Relaxed surfaces of ZnV2O6 (Pbcn)

Miller indices refer to the conventional cell with roughly a = 13.5 Å, b = 5.6 Å, c = 4.8 Å. A slab's termination, or an adsorbate's site, needn't be the most stable one. Unless it was free, the lattice is the bulk crystal's, which may come from another functional.

A (010) slab with OH added as an adsorbate (1 H, 97 O, 32 V and 16 Zn atoms, net moment 1 μB), relaxed in r2SCAN with the first 72 atoms held:
146
Lattice="9.5559 0 0 0 13.5147 0 0 0 24.6175" pbc="T T F"
O 0.734 4.769 5.265
O 5.512 4.769 5.265
O 1.655 8.746 5.265
O 6.433 8.746 5.265
O 4.504 1.122 6.118
O 9.282 1.122 6.118
O 2.955 3.33 6.131
O 7.733 3.33 6.131
O 4.212 10.185 6.131
O 8.99 10.185 6.131
O 2.662 12.392 6.118
O 7.44 12.392 6.118
V 1.532 4.331 6.555
V 6.31 4.331 6.555
V 0.857 9.184 6.555
V 5.635 9.184 6.555
Zn 1.194 0 6.78
Zn 5.972 0 6.78
V 3.759 2.142 7.165
V 8.536 2.142 7.165
V 3.408 11.372 7.165
V 8.186 11.372 7.165
O 2.055 5.75 7.418
O 6.833 5.75 7.418
Zn 3.583 6.757 7.447
Zn 8.361 6.757 7.447
O 0.334 7.765 7.418
O 5.112 7.765 7.418
O 0.481 3.307 7.559
O 5.259 3.307 7.559
O 1.908 10.208 7.559
O 6.686 10.208 7.559
O 2.268 1.329 7.707
O 7.045 1.329 7.707
O 0.121 12.186 7.707
O 4.899 12.186 7.707
O 4.605 1.306 8.808
O 9.382 1.306 8.808
O 2.562 12.209 8.808
O 7.34 12.209 8.808
O 2.858 3.363 9.018
O 7.636 3.363 9.018
O 4.377 5.584 8.982
O 9.155 5.584 8.982
O 2.79 7.931 8.982
O 7.568 7.931 8.982
O 4.309 10.152 9.018
O 9.087 10.152 9.018
Zn 1.194 6.757 9.206
Zn 5.972 6.757 9.206
V 1.262 2.214 9.303
V 6.04 2.214 9.303
V 1.127 11.3 9.303
V 5.904 11.3 9.303
Zn 3.583 0 9.976
Zn 8.361 0 9.976
V 3.6 4.551 10.056
V 8.378 4.551 10.056
V 3.566 8.964 10.056
V 8.344 8.964 10.056
O 0.498 3.41 10.334
O 5.276 3.41 10.334
O 1.891 10.105 10.334
O 6.669 10.105 10.334
O 1.965 1.134 10.361
O 6.742 1.134 10.361
O 0.424 12.38 10.361
O 5.202 12.38 10.361
O 2.164 5.442 10.471
O 6.942 5.442 10.471
O 0.225 8.073 10.471
O 5.003 8.073 10.471
O 2.596 8.102 11.592
O 4.338 1.124 11.735
O 4.552 5.442 11.653
O 9.34 5.434 11.658
O 7.399 8.05 11.663
O 9.136 1.131 11.752
O 2.896 3.399 11.804
O 7.659 3.418 11.772
O 4.281 10.091 11.796
O 9.058 10.082 11.79
O 2.807 12.378 11.761
O 7.593 12.364 11.758
Zn 1.198 0.011 12.142
V 1.217 4.526 12.071
V 5.997 4.552 12.061
V 5.966 8.924 12.076
V 1.138 8.964 12.082
Zn 5.966 13.492 12.13
Zn 3.533 6.832 12.729
V 3.679 2.189 12.821
V 8.402 2.201 12.806
V 3.508 11.286 12.809
V 8.292 11.295 12.826
Zn 8.41 6.73 12.991
O 0.478 3.35 13.112
O 5.253 3.353 13.085
O 2.052 5.548 13.119
O 5.2 7.854 13.148
O 1.923 10.148 13.109
O 6.688 10.129 13.097
O 6.738 5.578 13.169
O 0.458 7.912 13.165
O 2.217 1.328 13.337
O 6.975 1.302 13.271
O 0.178 12.191 13.297
O 4.942 12.213 13.311
O 9.404 1.29 14.396
O 4.611 1.369 14.395
O 2.502 12.174 14.421
O 7.284 12.186 14.4
O 7.663 3.317 14.495
O 4.299 10.212 14.544
O 9.053 10.194 14.538
O 2.881 7.688 14.561
O 9.248 5.737 14.656
Zn 5.957 6.714 14.688
O 7.49 7.749 14.7
O 2.834 3.323 14.753
Zn 1.402 6.51 14.823
V 6.108 2.249 14.925
V 1.013 11.346 14.938
V 5.786 11.382 14.945
V 1.321 2.094 14.97
Zn 3.577 0.009 15.306
O 4.628 5.581 15.313
Zn 8.299 0.016 15.371
V 8.69 4.337 15.525
V 3.256 9.129 15.481
V 8.007 9.175 15.554
O 5.355 3.443 15.868
O 1.809 10.1 15.92
O 2.055 1.06 16.009
O 6.855 1.206 15.98
O 0.488 3.265 16.012
V 3.487 4.34 16.01
O 6.586 10.188 15.972
O 0.238 12.355 15.977
O 5.049 12.409 15.993
O 2.308 5.476 16.239
O 7.846 4.806 16.777
O 4.041 8.691 16.78
O 8.791 8.758 16.858
O 3.465 3.588 17.606
H 4.263 3.088 17.827

A (010) slab with OH added as an adsorbate (1 H, 97 O, 32 V and 16 Zn atoms, net moment 1 μB), relaxed in r2SCAN with the first 72 atoms held:
146
Lattice="9.5559 0 0 0 13.5147 0 0 0 24.6175" pbc="T T F"
O 0.734 4.769 5.265
O 5.512 4.769 5.265
O 1.655 8.746 5.265
O 6.433 8.746 5.265
O 4.504 1.122 6.118
O 9.282 1.122 6.118
O 2.955 3.33 6.131
O 7.733 3.33 6.131
O 4.212 10.185 6.131
O 8.99 10.185 6.131
O 2.662 12.392 6.118
O 7.44 12.392 6.118
V 1.532 4.331 6.555
V 6.31 4.331 6.555
V 0.857 9.184 6.555
V 5.635 9.184 6.555
Zn 1.194 0 6.78
Zn 5.972 0 6.78
V 3.759 2.142 7.165
V 8.536 2.142 7.165
V 3.408 11.372 7.165
V 8.186 11.372 7.165
O 2.055 5.75 7.418
O 6.833 5.75 7.418
Zn 3.583 6.757 7.447
Zn 8.361 6.757 7.447
O 0.334 7.765 7.418
O 5.112 7.765 7.418
O 0.481 3.307 7.559
O 5.259 3.307 7.559
O 1.908 10.208 7.559
O 6.686 10.208 7.559
O 2.268 1.329 7.707
O 7.045 1.329 7.707
O 0.121 12.186 7.707
O 4.899 12.186 7.707
O 4.605 1.306 8.808
O 9.382 1.306 8.808
O 2.562 12.209 8.808
O 7.34 12.209 8.808
O 2.858 3.363 9.018
O 7.636 3.363 9.018
O 4.377 5.584 8.982
O 9.155 5.584 8.982
O 2.79 7.931 8.982
O 7.568 7.931 8.982
O 4.309 10.152 9.018
O 9.087 10.152 9.018
Zn 1.194 6.757 9.206
Zn 5.972 6.757 9.206
V 1.262 2.214 9.303
V 6.04 2.214 9.303
V 1.127 11.3 9.303
V 5.904 11.3 9.303
Zn 3.583 0 9.976
Zn 8.361 0 9.976
V 3.6 4.551 10.056
V 8.378 4.551 10.056
V 3.566 8.964 10.056
V 8.344 8.964 10.056
O 0.498 3.41 10.334
O 5.276 3.41 10.334
O 1.891 10.105 10.334
O 6.669 10.105 10.334
O 1.965 1.134 10.361
O 6.742 1.134 10.361
O 0.424 12.38 10.361
O 5.202 12.38 10.361
O 2.164 5.442 10.471
O 6.942 5.442 10.471
O 0.225 8.073 10.471
O 5.003 8.073 10.471
O 9.345 5.414 11.639
O 2.609 8.083 11.64
O 7.393 8.07 11.649
O 4.332 1.118 11.716
O 4.551 5.462 11.65
O 9.133 1.142 11.773
O 2.888 3.429 11.804
O 7.665 3.409 11.774
O 4.282 10.105 11.788
O 9.06 10.109 11.783
O 2.807 12.376 11.763
O 7.594 12.382 11.759
V 5.981 4.564 12.047
Zn 1.194 0.006 12.123
Zn 5.973 0.009 12.14
V 1.253 4.528 12.073
V 1.171 8.977 12.061
V 5.958 8.959 12.066
V 3.702 2.17 12.844
V 8.42 2.237 12.81
V 3.52 11.301 12.817
V 8.295 11.306 12.82
Zn 8.381 6.728 12.881
Zn 3.568 6.781 12.886
O 0.469 3.357 13.125
O 5.26 3.365 13.07
O 1.987 5.601 13.135
O 6.767 5.586 13.133
O 0.394 7.94 13.132
O 5.178 7.919 13.14
O 1.921 10.154 13.105
O 6.696 10.15 13.1
O 2.185 1.341 13.303
O 6.995 1.303 13.317
O 0.176 12.215 13.311
O 4.951 12.219 13.309
O 4.562 1.388 14.355
O 2.507 12.195 14.418
O 7.289 12.188 14.407
O 9.41 1.321 14.451
O 7.676 3.347 14.557
O 2.838 3.413 14.598
O 4.297 10.216 14.558
O 9.072 10.212 14.556
O 9.227 5.775 14.696
Zn 5.975 6.722 14.652
Zn 1.195 6.787 14.659
O 2.75 7.756 14.694
O 7.481 7.77 14.706
O 4.436 5.701 14.753
V 1.335 2.124 14.896
V 6.212 2.139 14.934
V 1.018 11.381 14.95
V 5.798 11.38 14.953
Zn 3.6 0.025 15.304
Zn 8.332 13.499 15.395
V 3.888 4.32 15.624
V 8.71 4.358 15.565
V 3.247 9.188 15.557
V 8.017 9.183 15.558
O 2.107 1.147 15.962
O 6.909 1.133 16.037
O 0.592 3.362 16.012
O 5.255 3.418 16.003
O 1.819 10.179 15.977
O 6.601 10.197 15.991
O 0.27 12.392 16.006
O 5.052 12.41 15.991
O 8.819 8.741 16.845
O 7.914 4.802 16.857
O 4.038 8.755 16.854
O 3.036 5.195 16.956
H 1.884 3.666 17.126
O 2.82 3.833 17.412

A (010) slab (96 O, 32 V and 16 Zn atoms), relaxed in r2SCAN with the first 72 atoms held:
144
Lattice="9.5559 0 0 0 13.5147 0 0 0 24.6175" pbc="T T F"
O 0.734 4.769 5.265
O 5.512 4.769 5.265
O 1.655 8.746 5.265
O 6.433 8.746 5.265
O 4.504 1.122 6.118
O 9.282 1.122 6.118
O 2.955 3.33 6.131
O 7.733 3.33 6.131
O 4.212 10.185 6.131
O 8.99 10.185 6.131
O 2.662 12.392 6.118
O 7.44 12.392 6.118
V 1.532 4.331 6.555
V 6.31 4.331 6.555
V 0.857 9.184 6.555
V 5.635 9.184 6.555
Zn 1.194 0 6.78
Zn 5.972 0 6.78
V 3.759 2.142 7.165
V 8.536 2.142 7.165
V 3.408 11.372 7.165
V 8.186 11.372 7.165
O 2.055 5.75 7.418
O 6.833 5.75 7.418
Zn 3.583 6.757 7.447
Zn 8.361 6.757 7.447
O 0.334 7.765 7.418
O 5.112 7.765 7.418
O 0.481 3.307 7.559
O 5.259 3.307 7.559
O 1.908 10.208 7.559
O 6.686 10.208 7.559
O 2.268 1.329 7.707
O 7.045 1.329 7.707
O 0.121 12.186 7.707
O 4.899 12.186 7.707
O 4.605 1.306 8.808
O 9.382 1.306 8.808
O 2.562 12.209 8.808
O 7.34 12.209 8.808
O 2.858 3.363 9.018
O 7.636 3.363 9.018
O 4.377 5.584 8.982
O 9.155 5.584 8.982
O 2.79 7.931 8.982
O 7.568 7.931 8.982
O 4.309 10.152 9.018
O 9.087 10.152 9.018
Zn 1.194 6.757 9.206
Zn 5.972 6.757 9.206
V 1.262 2.214 9.303
V 6.04 2.214 9.303
V 1.127 11.3 9.303
V 5.904 11.3 9.303
Zn 3.583 0 9.976
Zn 8.361 0 9.976
V 3.6 4.551 10.056
V 8.378 4.551 10.056
V 3.566 8.964 10.056
V 8.344 8.964 10.056
O 0.498 3.41 10.334
O 5.276 3.41 10.334
O 1.891 10.105 10.334
O 6.669 10.105 10.334
O 1.965 1.134 10.361
O 6.742 1.134 10.361
O 0.424 12.38 10.361
O 5.202 12.38 10.361
O 2.164 5.442 10.471
O 6.942 5.442 10.471
O 0.225 8.073 10.471
O 5.003 8.073 10.471
O 7.394 8.087 11.621
O 4.554 5.436 11.668
O 9.338 5.451 11.652
O 2.619 8.068 11.663
O 4.344 1.131 11.775
O 9.147 1.123 11.756
O 2.89 3.402 11.778
O 7.673 3.402 11.771
O 4.278 10.11 11.782
O 9.053 10.117 11.777
O 2.807 12.382 11.768
O 7.59 12.381 11.756
V 1.204 8.951 12.045
V 5.988 4.544 12.07
V 1.216 4.57 12.051
V 5.934 8.965 12.072
Zn 5.967 13.492 12.136
Zn 1.193 13.492 12.176
V 3.639 2.22 12.818
V 8.444 2.215 12.796
V 3.509 11.293 12.823
V 8.273 11.277 12.807
Zn 8.278 6.828 12.867
O 5.24 3.346 13.117
O 0.479 3.359 13.093
O 2.046 5.574 13.119
Zn 3.734 6.677 13.116
O 0.375 7.937 13.12
O 5.208 7.948 13.12
O 1.918 10.148 13.1
O 6.705 10.161 13.122
O 6.764 5.55 13.155
O 2.203 1.323 13.343
O 6.996 1.302 13.295
O 0.153 12.207 13.339
O 4.94 12.206 13.319
O 4.638 1.293 14.433
O 9.433 1.351 14.427
O 2.489 12.18 14.421
O 7.27 12.19 14.425
O 7.669 3.305 14.506
O 9.248 5.689 14.538
O 2.853 3.342 14.583
Zn 1.187 6.786 14.55
O 4.282 10.201 14.556
O 9.056 10.185 14.551
O 2.765 7.702 14.72
O 7.451 7.712 14.693
O 4.599 5.736 14.839
V 6.13 2.087 14.914
V 0.999 11.348 14.949
V 1.344 2.192 14.965
V 5.792 11.365 14.961
Zn 6.397 6.213 15.205
Zn 8.387 13.485 15.322
Zn 3.542 13.495 15.363
V 8.641 4.385 15.454
V 7.988 9.14 15.526
V 3.955 4.305 15.607
V 3.255 9.159 15.561
O 6.914 1.108 15.968
O 2.085 1.173 16.01
O 5.371 3.281 15.985
O 0.453 3.398 16.008
O 1.812 10.14 15.957
O 6.584 10.164 15.981
O 0.273 12.362 16.021
O 5.026 12.378 16.008
O 7.542 5.111 16.456
O 8.772 8.69 16.823
O 3.196 4.711 16.93
O 4.031 8.774 16.878

A (010) slab with OH added as an adsorbate (1 H, 97 O, 32 V and 16 Zn atoms, net moment 1 μB), relaxed in HSE06+D4 with the first 72 atoms held:
146
Lattice="9.5559 0 0 0 13.5147 0 0 0 24.6175" pbc="T T F"
O 0.734 4.769 5.265
O 5.512 4.769 5.265
O 1.655 8.746 5.265
O 6.433 8.746 5.265
O 4.504 1.122 6.118
O 9.282 1.122 6.118
O 2.955 3.33 6.131
O 7.733 3.33 6.131
O 4.212 10.185 6.131
O 8.99 10.185 6.131
O 2.662 12.392 6.118
O 7.44 12.392 6.118
V 1.532 4.331 6.555
V 6.31 4.331 6.555
V 0.857 9.184 6.555
V 5.635 9.184 6.555
Zn 1.194 0 6.78
Zn 5.972 0 6.78
V 3.759 2.142 7.165
V 8.536 2.142 7.165
V 3.408 11.372 7.165
V 8.186 11.372 7.165
O 2.055 5.75 7.418
O 6.833 5.75 7.418
Zn 3.583 6.757 7.447
Zn 8.361 6.757 7.447
O 0.334 7.765 7.418
O 5.112 7.765 7.418
O 0.481 3.307 7.559
O 5.259 3.307 7.559
O 1.908 10.208 7.559
O 6.686 10.208 7.559
O 2.268 1.329 7.707
O 7.045 1.329 7.707
O 0.121 12.186 7.707
O 4.899 12.186 7.707
O 4.605 1.306 8.808
O 9.382 1.306 8.808
O 2.562 12.209 8.808
O 7.34 12.209 8.808
O 2.858 3.363 9.018
O 7.636 3.363 9.018
O 4.377 5.584 8.982
O 9.155 5.584 8.982
O 2.79 7.931 8.982
O 7.568 7.931 8.982
O 4.309 10.152 9.018
O 9.087 10.152 9.018
Zn 1.194 6.757 9.206
Zn 5.972 6.757 9.206
V 1.262 2.214 9.303
V 6.04 2.214 9.303
V 1.127 11.3 9.303
V 5.904 11.3 9.303
Zn 3.583 0 9.976
Zn 8.361 0 9.976
V 3.6 4.551 10.056
V 8.378 4.551 10.056
V 3.566 8.964 10.056
V 8.344 8.964 10.056
O 0.498 3.41 10.334
O 5.276 3.41 10.334
O 1.891 10.105 10.334
O 6.669 10.105 10.334
O 1.965 1.134 10.361
O 6.742 1.134 10.361
O 0.424 12.38 10.361
O 5.202 12.38 10.361
O 2.164 5.442 10.471
O 6.942 5.442 10.471
O 0.225 8.073 10.471
O 5.003 8.073 10.471
O 4.545 5.43 11.641
O 9.343 5.434 11.612
O 2.616 8.08 11.63
O 7.399 8.102 11.601
O 7.606 12.356 11.748
O 9.142 1.147 11.762
O 4.333 1.158 11.769
O 2.894 3.41 11.759
O 7.681 3.407 11.751
O 4.275 10.108 11.763
O 9.057 10.108 11.769
O 2.816 12.366 11.76
V 1.209 4.578 12.03
V 5.972 4.556 12.038
V 1.203 8.942 12.044
V 5.946 8.969 12.048
Zn 5.973 13.488 12.134
Zn 1.199 13.493 12.191
V 3.649 2.248 12.78
V 8.448 2.244 12.759
Zn 8.298 6.835 12.827
V 3.512 11.282 12.783
V 8.276 11.261 12.776
O 0.479 3.356 13.044
Zn 3.68 6.734 13.004
O 5.237 3.356 13.061
O 2.001 5.562 13.098
O 6.72 5.553 13.105
O 0.428 7.941 13.121
O 5.238 7.959 13.079
O 1.921 10.148 13.05
O 6.711 10.159 13.075
O 7.014 1.312 13.266
O 2.225 1.355 13.327
O 0.135 12.198 13.32
O 4.922 12.202 13.284
O 4.664 1.307 14.391
O 9.457 1.375 14.407
O 9.158 5.658 14.368
O 2.468 12.171 14.376
O 7.25 12.188 14.377
O 7.672 3.285 14.455
O 2.897 3.365 14.542
O 4.28 10.223 14.503
O 9.04 10.197 14.514
O 2.796 7.753 14.569
Zn 1.188 6.742 14.661
O 7.459 7.743 14.672
O 4.58 5.719 14.814
V 6.161 2.062 14.854
V 1.35 2.216 14.903
V 0.997 11.336 14.907
V 5.779 11.382 14.912
Zn 6.378 6.258 15.146
Zn 8.411 13.467 15.23
Zn 3.532 13.506 15.264
V 8.631 4.405 15.351
V 3.254 9.157 15.457
V 7.964 9.174 15.485
V 4.009 4.281 15.551
O 6.907 1.106 15.913
O 5.41 3.289 15.903
O 0.49 3.482 15.893
O 1.799 10.111 15.867
O 6.551 10.181 15.913
O 2.07 1.233 15.959
O 0.299 12.332 15.981
O 5.032 12.379 15.95
O 7.56 5.121 16.359
O 1.193 6.174 16.644
O 3.997 8.719 16.76
O 8.714 8.763 16.791
O 3.257 4.666 16.902
H 2.02 5.649 16.901

A (010) slab (96 O, 32 V and 16 Zn atoms), relaxed in HSE06+D4 with the first 72 atoms held:
144
Lattice="9.5559 0 0 0 13.5147 0 0 0 24.6175" pbc="T T F"
O 0.734 4.769 5.265
O 5.512 4.769 5.265
O 1.655 8.746 5.265
O 6.433 8.746 5.265
O 4.504 1.122 6.118
O 9.282 1.122 6.118
O 2.955 3.33 6.131
O 7.733 3.33 6.131
O 4.212 10.185 6.131
O 8.99 10.185 6.131
O 2.662 12.392 6.118
O 7.44 12.392 6.118
V 1.532 4.331 6.555
V 6.31 4.331 6.555
V 0.857 9.184 6.555
V 5.635 9.184 6.555
Zn 1.194 0 6.78
Zn 5.972 0 6.78
V 3.759 2.142 7.165
V 8.536 2.142 7.165
V 3.408 11.372 7.165
V 8.186 11.372 7.165
O 2.055 5.75 7.418
O 6.833 5.75 7.418
Zn 3.583 6.757 7.447
Zn 8.361 6.757 7.447
O 0.334 7.765 7.418
O 5.112 7.765 7.418
O 0.481 3.307 7.559
O 5.259 3.307 7.559
O 1.908 10.208 7.559
O 6.686 10.208 7.559
O 2.268 1.329 7.707
O 7.045 1.329 7.707
O 0.121 12.186 7.707
O 4.899 12.186 7.707
O 4.605 1.306 8.808
O 9.382 1.306 8.808
O 2.562 12.209 8.808
O 7.34 12.209 8.808
O 2.858 3.363 9.018
O 7.636 3.363 9.018
O 4.377 5.584 8.982
O 9.155 5.584 8.982
O 2.79 7.931 8.982
O 7.568 7.931 8.982
O 4.309 10.152 9.018
O 9.087 10.152 9.018
Zn 1.194 6.757 9.206
Zn 5.972 6.757 9.206
V 1.262 2.214 9.303
V 6.04 2.214 9.303
V 1.127 11.3 9.303
V 5.904 11.3 9.303
Zn 3.583 0 9.976
Zn 8.361 0 9.976
V 3.6 4.551 10.056
V 8.378 4.551 10.056
V 3.566 8.964 10.056
V 8.344 8.964 10.056
O 0.498 3.41 10.334
O 5.276 3.41 10.334
O 1.891 10.105 10.334
O 6.669 10.105 10.334
O 1.965 1.134 10.361
O 6.742 1.134 10.361
O 0.424 12.38 10.361
O 5.202 12.38 10.361
O 2.164 5.442 10.471
O 6.942 5.442 10.471
O 0.225 8.073 10.471
O 5.003 8.073 10.471
O 4.561 5.42 11.645
O 9.343 5.434 11.627
O 2.612 8.084 11.638
O 7.389 8.103 11.595
O 7.682 3.403 11.749
O 9.142 1.146 11.755
O 4.336 1.153 11.773
O 2.897 3.402 11.759
O 4.271 10.104 11.761
O 9.044 10.118 11.756
O 2.813 12.358 11.764
O 7.597 12.36 11.752
V 5.984 4.54 12.045
V 1.208 4.57 12.025
V 1.214 8.947 12.017
V 5.938 8.968 12.045
Zn 5.967 13.488 12.146
Zn 1.193 13.489 12.192
V 3.643 2.238 12.785
V 8.447 2.233 12.762
Zn 8.274 6.834 12.828
V 3.504 11.274 12.788
V 8.269 11.258 12.773
O 0.481 3.364 13.05
O 5.241 3.349 13.071
O 6.748 5.535 13.112
O 2.034 5.562 13.07
Zn 3.755 6.657 13.111
O 0.389 7.95 13.078
O 5.224 7.964 13.078
O 1.918 10.141 13.053
O 6.705 10.155 13.077
O 2.224 1.339 13.32
O 7.017 1.318 13.267
O 0.131 12.193 13.317
O 4.917 12.186 13.292
O 4.665 1.301 14.393
O 9.457 1.363 14.387
O 2.466 12.164 14.378
O 7.245 12.178 14.384
O 2.873 3.34 14.548
O 7.687 3.301 14.462
O 9.245 5.678 14.489
Zn 1.185 6.789 14.506
O 4.264 10.197 14.512
O 9.037 10.185 14.509
O 2.776 7.693 14.691
O 7.463 7.71 14.662
O 4.605 5.72 14.813
V 6.148 2.082 14.867
V 1.355 2.192 14.914
V 0.987 11.341 14.901
V 5.781 11.36 14.912
Zn 6.405 6.213 15.18
Zn 8.395 13.476 15.228
Zn 3.546 13.49 15.268
V 8.661 4.377 15.393
V 7.97 9.149 15.472
V 3.24 9.163 15.504
V 3.979 4.284 15.562
O 6.907 1.118 15.914
O 5.401 3.284 15.915
O 0.474 3.413 15.935
O 1.787 10.12 15.877
O 6.557 10.151 15.906
O 2.07 1.195 15.957
O 0.286 12.335 15.97
O 5.037 12.354 15.954
O 7.589 5.086 16.406
O 8.73 8.728 16.77
O 3.993 8.807 16.82
O 3.248 4.667 16.887
